Relaxed point defects in Ca2PCl (R-3m)

Each is one defect in a periodic cell, named by the atoms that it adds and removes. Nearby atoms may have rearranged, and its site needn't be the most stable one. Unless it was free, the lattice is the bulk crystal's, which may come from another functional.

One interstitial H atom (Ca24Cl12HP12, charge +1), loosely relaxed in r2SCAN+rVV10:
49
Lattice="-8.3258 2.4034 -6.6714 -2.0814 -8.4121 -6.6714 -10.4072 1.2017 6.6714" pbc="T T T"
Cl -10.388 -3.623 -10.06
Ca -10.395 -6.02 -8.16
Ca -6.23 -6.009 -8.163
Ca -12.464 -2.4 -8.152
Ca -8.304 -2.419 -8.162
P -16.681 -4.819 -6.716
P -12.475 -4.803 -6.717
P -8.315 -4.819 -6.712
P -10.362 -1.169 -6.714
Ca -8.308 -7.224 -5.272
Ca -14.563 -3.615 -5.279
Ca -10.396 -3.612 -5.271
Ca -6.248 -3.624 -5.258
Ca -12.465 -0.004 -5.268
Ca -4.201 -7.144 -5.214
Ca -18.657 -3.58 -5.157
Ca -8.269 -0.09 -5.216
Cl -14.552 -6.009 -3.371
Cl -10.435 -6.025 -3.356
Cl -6.227 -6.015 -3.377
Cl -16.643 -2.418 -3.376
Cl -12.477 -2.403 -3.379
Cl -8.303 -2.407 -3.375
Cl -4.134 -2.407 -3.384
Cl -14.551 1.19 -3.38
Cl -10.336 1.223 -3.416
Cl -6.234 1.199 -3.389
Ca -12.523 -4.711 -1.553
Ca -2.125 -1.244 -1.591
Ca -8.317 -4.817 -1.495
Ca -14.534 -1.199 -1.494
Ca -10.378 -1.211 -1.485
Ca -6.216 -1.209 -1.481
Ca -16.574 2.301 -1.55
Ca -12.467 2.405 -1.488
H -11.316 -6.552 -0.503
P -10.418 -3.651 -0.042
P -14.559 -3.601 -0.037
P -6.23 -3.614 -0.044
P -16.626 -0.018 -0.039
P -12.462 -0.002 -0.047
P -8.302 -0.016 -0.042
P -4.099 -0.005 -0.044
Ca -12.473 -2.401 1.41
Ca -8.317 -2.419 1.394
Ca -14.546 1.189 1.409
Ca -10.381 1.201 1.403
Cl -10.384 -1.207 3.301
P -10.428 1.176 6.612

One interstitial H atom (Ca24Cl12HP12, atomic moments summing to 0.3 μB), loosely relaxed in r2SCAN+rVV10:
49
Lattice="-8.3258 2.4034 -6.6714 -2.0814 -8.4121 -6.6714 -10.4072 1.2017 6.6714" pbc="T T T"
Cl -10.385 -3.625 -10.057
Ca -10.392 -6.018 -8.16
Ca -6.227 -6.015 -8.167
Ca -12.467 -2.408 -8.162
Ca -8.307 -2.412 -8.168
P -16.628 -4.831 -6.695
P -12.474 -4.81 -6.714
P -8.308 -4.814 -6.715
P -10.38 -1.207 -6.724
Ca -8.308 -7.22 -5.271
Ca -14.559 -3.614 -5.268
Ca -10.392 -3.611 -5.273
Ca -6.234 -3.616 -5.267
Ca -12.457 0.001 -5.279
Ca -4.169 -7.198 -5.249
Ca -18.686 -3.593 -5.24
Ca -8.304 -0.038 -5.249
Cl -14.557 -6.014 -3.368
Cl -10.407 -6.019 -3.406
Cl -6.232 -6.026 -3.38
Cl -16.65 -2.42 -3.376
Cl -12.469 -2.416 -3.375
Cl -8.32 -2.407 -3.378
Cl -4.128 -2.402 -3.373
Cl -14.556 1.198 -3.377
Cl -10.367 1.206 -3.376
Cl -6.235 1.203 -3.386
Ca -12.464 -4.781 -1.503
Ca -8.346 -4.834 -1.474
Ca -14.547 -1.206 -1.492
Ca -10.387 -1.207 -1.485
Ca -6.223 -1.207 -1.49
Ca -2.084 -1.219 -1.522
Ca -16.603 2.385 -1.507
Ca -12.47 2.397 -1.488
H -11.258 -6.521 -0.564
P -4.141 0.001 -0.052
P -14.554 -3.612 -0.046
P -10.402 -3.597 -0.021
P -6.231 -3.615 -0.049
P -16.634 -0.007 -0.045
P -12.475 -0.009 -0.044
P -8.307 -0.013 -0.041
P -0.027 -0.032 -0.034
Ca -12.479 -2.409 1.414
Ca -8.312 -2.415 1.406
Ca -14.555 1.189 1.414
Ca -10.391 1.195 1.405
Cl -10.392 -1.209 3.302
